Relaxed point defects in W3ReLa3SrN12 (R3)

Each is one defect in a periodic cell, named by the atoms that it adds and removes. Nearby atoms may have rearranged, and its site needn't be the most stable one. Unless it was free, the lattice is the bulk crystal's, which may come from another functional.

One N vacancy (La12N47Re4Sr4W12), relaxed in r2SCAN:
79
Lattice="11.3461 0 0 -17.0191 9.826 0 5.673 -3.2753 9.2807" pbc="T T T"
W 5.672 0.108 0.128
W 2.981 4.824 0.145
W -2.82 4.91 0.148
W 0.033 0.074 0.171
N -9.974 5.8 0.577
N -2.881 3.158 0.846
N 9.693 0.607 0.852
N 3.967 0.684 0.921
N -4.383 5.537 0.954
N -11.581 8.144 0.968
N -5.473 8.213 1.021
N -7.185 5.933 1.096
N 1.208 1.027 1.204
N 2.936 3.344 1.206
La 0.086 3.423 1.204
N -1.539 5.693 1.22
La -8.445 8.197 1.153
N 6.861 0.818 1.33
La -5.554 3.262 1.298
La -14.128 8.226 1.305
W -11.309 6.645 2.431
W -2.766 1.639 2.472
W 2.879 1.632 2.469
W -5.652 6.567 2.491
N -1.173 2.42 3.089
N -9.74 7.416 3.124
N 0.212 4.93 3.25
N 4.518 2.254 3.312
N -4.031 7.205 3.293
N 2.789 -0.039 3.411
N -4.023 2.67 3.423
N -5.687 4.921 3.427
N -6.902 7.548 3.438
N 8.59 0.077 3.476
N 1.63 2.533 3.51
N -12.589 7.415 3.532
La 5.705 -0.058 3.609
La -0.015 0.057 3.6
La -8.547 4.934 3.618
La -2.833 4.943 3.556
W 2.809 -1.517 4.735
W 5.616 3.155 4.747
W 8.475 -1.651 4.809
W -0.006 3.271 4.768
N -1.547 4.064 5.445
N 6.942 -0.987 5.619
N -0.092 1.588 5.621
N -8.551 6.426 5.56
N 12.589 -0.926 5.682
N 5.796 1.521 5.704
N 4.215 3.928 5.653
N 4.1 -0.753 5.826
Sr 8.528 1.62 5.829
Sr 2.84 1.691 5.821
N 1.31 4.098 5.842
Sr -5.77 6.609 5.794
N -2.86 6.571 5.84
N 9.787 -0.861 5.897
Sr -0.032 6.493 5.864
N -4.252 3.977 6.039
Re -3.016 5.121 6.898
Re 0.096 0.023 7.001
Re 5.671 0.025 7.098
Re -8.58 4.983 7.124
N 1.475 0.809 7.832
N -7.087 5.746 7.796
N 5.534 -1.671 7.999
N 7.203 0.577 7.979
N -1.537 5.029 7.987
La 2.867 -1.585 8.14
N 4.399 0.949 8.052
N -1.367 1.038 8.068
N 2.817 3.383 8.093
N -9.845 5.903 8.057
La 8.584 -1.588 8.188
N 11.314 -1.535 8.21
La 0.08 3.219 8.217
La -5.799 3.419 8.159
N -4.187 5.764 8.205
